Relaxed structures: Pm-3m NiAl(110) on R-3m Ba3As2O8(01-12)

4 cells of NiAl(110) on 1 of Ba3As2O8(01-12), with [001] along [2-1-10]; the film is strained by +0.7% and −3.4% in the plane and +0.2% along its normal. The learned potential PET-MAD placed the film on the substrate, for up to three pairs of terminations. DFT then relaxed up to 6 Å on each side of the interface, with the rest of the substrate held and the rest of the film rigid, and the same atoms of each slab alone.

The interface (24 Al, 8 As, 12 Ba, 24 Ni and 32 O atoms), relaxed in r2SCAN+rVV10:
100
Lattice="5.7519 0 0 0 7.8091 0 0 0 44.8" pbc="T T F"
O 5.748 6.041 7.23
Ba 2.874 5.348 7.748
O 5.743 1.013 8.011
As 5.748 7.21 8.447
O 1.447 3.78 9.312
O 4.304 3.78 9.312
O 1.406 6.942 9.424
O 4.342 6.939 9.429
Ba 2.877 1.481 9.47
As 0 3.589 10.181
O 0.002 2.083 10.955
Ba 2.877 5.319 11.295
O 5.75 4.791 11.399
O 2.876 0.257 11.844
Ba 0.001 7.519 11.977
O 2.877 2.972 12.335
As 2.876 1.452 13.056
O 1.488 5.877 13.761
O 4.264 5.877 13.761
Ba 0 3.573 13.895
O 1.488 1.268 14.028
O 4.264 1.268 14.028
As 2.876 5.693 14.733
O 2.876 4.159 15.454
Ba 0 7.438 15.748
O 2.876 6.899 15.937
O 0 2.364 16.361
Ba 2.876 1.825 16.55
O 0 5.104 16.844
As 0 3.571 17.565
O 1.388 0.186 18.27
O 4.364 0.186 18.27
Ba 2.876 5.691 18.403
O 1.388 3.387 18.537
O 4.364 3.387 18.537
As 0 0.002 19.241
O 5.75 6.27 19.919
Ba 2.875 1.721 20.316
O 5.75 1.17 20.48
O 2.877 4.441 20.845
Ba 5.751 3.94 20.971
O 2.863 7.191 21.321
As 2.871 5.662 22.036
O 1.498 2.179 22.935
O 1.429 5.47 22.886
O 4.313 5.481 22.886
O 4.235 2.159 22.967
Ba 0.009 7.741 22.952
As 2.854 2.02 23.948
Ba 5.736 4.017 24.476
O 2.82 0.468 24.667
O 2.847 3.388 24.975
Al 2.831 7.763 26.566
Al 2.837 3.694 26.871
Al 5.709 7.635 27.207
Ni 1.476 5.729 27.372
Ni 4.189 5.731 27.374
Ni 1.356 1.793 27.459
Ni 4.309 1.79 27.459
Al 5.707 3.777 27.515
Al 2.832 1.794 29.305
Al 2.832 5.741 29.318
Al 5.708 5.737 29.308
Al 5.708 1.803 29.39
Ni 1.442 3.773 29.393
Ni 4.221 3.772 29.394
Ni 1.394 7.668 29.351
Ni 4.27 7.668 29.351
Ni 1.388 5.721 31.343
Ni 4.275 5.721 31.343
Ni 1.401 1.811 31.36
Ni 4.262 1.812 31.359
Al 2.831 3.772 31.402
Al 5.708 3.768 31.376
Al 2.832 7.667 31.367
Al 5.707 7.669 31.369
Al 2.831 1.815 33.414
Al 5.707 1.815 33.414
Ni 1.394 3.767 33.42
Ni 4.27 3.767 33.42
Al 2.831 5.72 33.414
Al 5.707 5.72 33.414
Ni 1.394 7.672 33.42
Ni 4.27 7.672 33.42
Ni 1.393 1.815 35.392
Ni 4.269 1.815 35.392
Al 2.831 3.768 35.444
Al 5.707 3.768 35.444
Ni 1.393 5.72 35.392
Ni 4.269 5.72 35.392
Al 2.831 7.672 35.444
Al 5.707 7.672 35.444
Ni 1.394 3.77 37.363
Ni 4.27 3.77 37.363
Ni 1.394 7.674 37.363
Ni 4.27 7.674 37.363
Al 2.832 1.819 37.534
Al 5.707 1.819 37.534
Al 2.832 5.723 37.534
Al 5.707 5.723 37.534

The slab of R-3m Ba3As2O8(01-12) alone (8 As, 12 Ba and 32 O atoms), relaxed in r2SCAN+rVV10:
52
Lattice="5.7519 0 0 0 7.8091 0 0 0 32" pbc="T T F"
O 5.748 6.041 7.071
Ba 2.874 5.348 7.589
O 5.743 1.013 7.852
As 5.748 7.21 8.288
O 1.447 3.78 9.152
O 4.304 3.78 9.153
Ba 2.877 1.481 9.31
O 1.406 6.942 9.265
O 4.342 6.939 9.27
As 0 3.589 10.021
O 0.002 2.083 10.796
Ba 2.877 5.319 11.136
O 5.75 4.791 11.239
O 2.876 0.257 11.685
Ba 0.001 7.519 11.818
O 2.877 2.972 12.176
As 2.876 1.452 12.897
O 1.488 5.877 13.602
O 4.264 5.877 13.602
Ba 0 3.573 13.736
O 1.488 1.268 13.869
O 4.264 1.268 13.869
As 2.876 5.693 14.574
O 2.876 4.159 15.294
Ba 0 7.438 15.588
O 2.876 6.899 15.778
O 0 2.364 16.201
Ba 2.876 1.825 16.391
O 0 5.104 16.685
As 0 3.571 17.406
O 1.388 0.186 18.11
O 4.364 0.186 18.11
Ba 2.876 5.691 18.244
O 1.388 3.387 18.378
O 4.364 3.387 18.378
As 0 0.002 19.082
O 5.746 6.295 19.806
Ba 2.871 1.731 20.178
O 0.008 1.2 20.287
O 2.824 4.461 20.737
Ba 5.745 3.947 20.834
O 2.914 7.165 21.234
As 2.874 5.641 21.973
O 4.31 2.39 22.574
Ba 5.638 7.747 22.643
O 4.326 5.415 22.818
O 1.54 2.142 22.904
O 1.436 5.464 22.857
As 3.058 2.022 23.717
O 3.413 0.466 24.208
Ba 0.05 3.863 24.408
O 3.104 3.2 24.919

The strained slab of Pm-3m NiAl(110) alone (24 Al and 24 Ni atoms), relaxed in r2SCAN+rVV10:
48
Lattice="5.7519 0 0 0 7.8091 0 0 0 24" pbc="T T F"
Al 2.82 3.751 6.782
Al 5.696 3.751 6.782
Al 2.82 7.656 6.782
Al 5.696 7.656 6.782
Ni 1.382 1.799 7.025
Ni 4.258 1.799 7.025
Ni 1.382 5.703 7.025
Ni 4.258 5.703 7.025
Al 2.82 1.799 8.923
Al 5.696 1.799 8.923
Ni 1.382 3.751 8.949
Ni 4.258 3.751 8.949
Al 2.82 5.703 8.923
Al 5.696 5.703 8.923
Ni 1.382 7.655 8.949
Ni 4.258 7.655 8.949
Ni 1.382 1.798 10.942
Ni 4.258 1.798 10.942
Ni 1.382 5.703 10.942
Ni 4.258 5.703 10.942
Al 2.82 3.751 10.966
Al 5.696 3.751 10.966
Al 2.82 7.655 10.966
Al 5.696 7.655 10.966
Al 2.82 1.798 13.004
Al 5.696 1.798 13.004
Ni 1.383 3.751 13.01
Ni 4.258 3.751 13.01
Al 2.82 5.703 13.004
Al 5.696 5.703 13.004
Ni 1.383 7.655 13.01
Ni 4.258 7.655 13.01
Ni 1.381 1.798 14.981
Ni 4.257 1.798 14.981
Al 2.819 3.751 15.034
Al 5.695 3.751 15.034
Ni 1.381 5.703 14.981
Ni 4.257 5.703 14.981
Al 2.819 7.656 15.034
Al 5.695 7.656 15.034
Ni 1.382 3.753 16.953
Ni 4.258 3.753 16.953
Ni 1.382 7.657 16.953
Ni 4.258 7.657 16.953
Al 2.82 1.802 17.124
Al 5.696 1.802 17.124
Al 2.82 5.707 17.124
Al 5.696 5.707 17.124
